Relaxed structures: Cr3B2

In Cr3B2, every B atom was replaced by C, P or Ga. Each began in the structure of Cr3B2, and the atoms and the lattice relaxed within its symmetry.

Cr3C2 (P4/mbm), held on the lattice of Cr3B2, relaxed in PBEsol (VASP):
{"group": "P4/mbm", "cell": {"a": 5.523, "c": 2.849}, "sites": [["C", "4g", 0.1552, 0.3448, 0], ["Cr", "2a", 0, 0, 0], ["Cr", "4h", 0.1479, 0.6479, 0.5]]}
